Relaxed structures: In0.1875Al0.5625Ga0.25Sb/Al0.125Ga0.875As0.0625Sb0.9375 on GaAs0.0625Sb0.9375(001)

Each layer is strained to the substrate's lattice, and an alloy is one quasirandom cell.

Bulk Al0.125Ga0.875As0.0625Sb0.9375, strained in its (001) plane (2 Al, 1 As, 14 Ga and 15 Sb atoms), relaxed in r2SCAN+rVV10:
32
Lattice="8.5984 0 0 0 8.5984 0 0 0 12.1935" pbc="T T T"
Ga 0.006 4.3 0.765
Ga 4.293 4.3 0.765
Ga 0.101 8.595 0.847
Ga 4.199 8.595 0.847
Sb 6.449 -0.001 2.285
Sb 2.152 4.302 2.287
Sb 6.446 4.299 2.283
As 2.15 8.596 2.291
Ga 2.152 2.057 3.727
Ga 2.153 6.542 3.726
Ga 6.445 2.148 3.807
Ga 6.445 6.45 3.807
Sb 0.017 2.14 5.298
Sb 4.282 2.132 5.309
Sb 0.019 6.459 5.294
Sb 4.28 6.467 5.305
Ga 0.017 4.302 6.824
Ga 4.282 4.303 6.828
Al 0.001 8.596 6.855
Ga 4.297 8.596 6.857
Sb 2.157 0 8.393
Sb 2.149 4.299 8.379
Sb 6.449 4.309 8.373
Sb 6.44 8.592 8.386
Al 6.446 2.139 9.937
Ga 2.153 2.154 9.915
Ga 2.153 6.444 9.912
Ga 6.446 6.462 9.935
Sb 0.026 2.131 11.467
Sb 4.275 2.133 11.471
Sb 0.018 6.465 11.458
Sb 4.282 6.462 11.462

A superlattice of the two layers (15 Al, 2 As, 28 Ga, 5 In and 46 Sb atoms), relaxed in r2SCAN:
96
Lattice="8.5984 0 0 0 8.5984 0 0 0 37.34" pbc="T T T"
In 0.003 4.315 0.777
Al 4.303 4.316 0.775
Al 4.321 8.583 0.78
Al 8.568 8.582 0.819
Sb 2.165 8.506 2.299
Sb 6.421 0 2.404
Sb 2.241 4.388 2.403
Sb 6.371 4.299 2.454
In 2.185 2.117 3.98
Ga 6.412 2.133 3.982
Al 2.186 6.48 3.994
Ga 6.416 6.465 3.983
Sb 8.591 6.532 5.486
Sb 8.509 2.069 5.556
Sb 4.313 6.451 5.599
Sb 4.386 2.151 5.665
Ga 4.326 4.312 7.181
In 8.59 4.317 7.171
Al 4.32 8.587 7.178
Al 8.577 8.584 7.169
Sb 2.159 8.597 8.718
Sb 6.44 8.591 8.749
Sb 2.246 4.3 8.806
Sb 6.369 4.301 8.834
Al 2.186 2.124 10.328
Ga 6.418 2.121 10.323
Al 2.19 6.473 10.331
Al 6.418 6.473 10.331
Sb 8.587 2.078 11.828
Sb 8.589 6.522 11.818
Sb 4.316 2.135 11.941
Sb 4.32 6.462 11.936
Al 4.345 4.306 13.497
In 8.552 4.307 13.495
Al 4.323 8.591 13.511
Al 8.564 8.59 13.46
Sb 2.13 8.521 14.981
Sb 6.456 0 15.099
Sb 2.235 4.384 15.062
Sb 6.367 4.294 15.228
In 2.153 2.131 16.657
Ga 6.433 2.099 16.722
Al 2.154 6.474 16.653
Ga 6.434 6.494 16.716
Sb 0.012 6.472 18.231
Sb 4.355 2.105 18.332
Sb 8.532 2.124 18.311
Sb 4.277 6.494 18.252
Ga 4.311 4.318 19.754
Ga 8.581 4.317 19.76
Ga 0.079 8.578 19.858
Ga 4.217 8.578 19.889
Sb 2.151 4.299 21.265
Sb 6.443 4.322 21.305
As 2.142 8.595 21.297
Sb 6.453 8.576 21.331
Ga 2.148 2.062 22.73
Ga 2.149 6.533 22.73
Ga 6.447 2.154 22.813
Ga 6.448 6.444 22.859
Sb 0.016 2.144 24.311
Sb 4.281 2.135 24.317
Sb 0.03 6.454 24.322
Sb 4.269 6.463 24.328
Ga 0.018 4.299 25.848
Al 0.004 0.001 25.871
Ga 4.293 0 25.871
Ga 4.279 4.299 25.851
Sb 2.157 0.003 27.414
Sb 2.147 4.297 27.4
Sb 6.45 4.31 27.393
Sb 6.441 8.595 27.402
Ga 2.151 2.156 28.934
Ga 2.151 6.443 28.931
Al 6.448 2.141 28.956
Ga 6.447 6.464 28.957
Sb 0.027 2.132 30.49
Sb 4.273 2.144 30.484
Sb 0.019 6.465 30.486
Sb 4.28 6.454 30.48
Ga 4.192 0.001 32.033
Ga 0.009 4.298 31.989
Ga 4.29 4.298 31.996
Ga 0.104 0.001 32.069
As 2.169 0.001 33.5
Sb 6.428 0.01 33.473
Sb 2.147 4.302 33.529
Sb 6.451 4.288 33.51
Ga 2.165 2.043 34.961
Ga 6.432 2.129 35.035
Ga 6.433 6.467 34.989
Ga 2.166 6.559 34.957
Sb 0.014 2.048 36.509
Sb 4.305 6.462 36.537
Sb 8.594 6.552 36.473
Sb 4.283 2.138 36.572
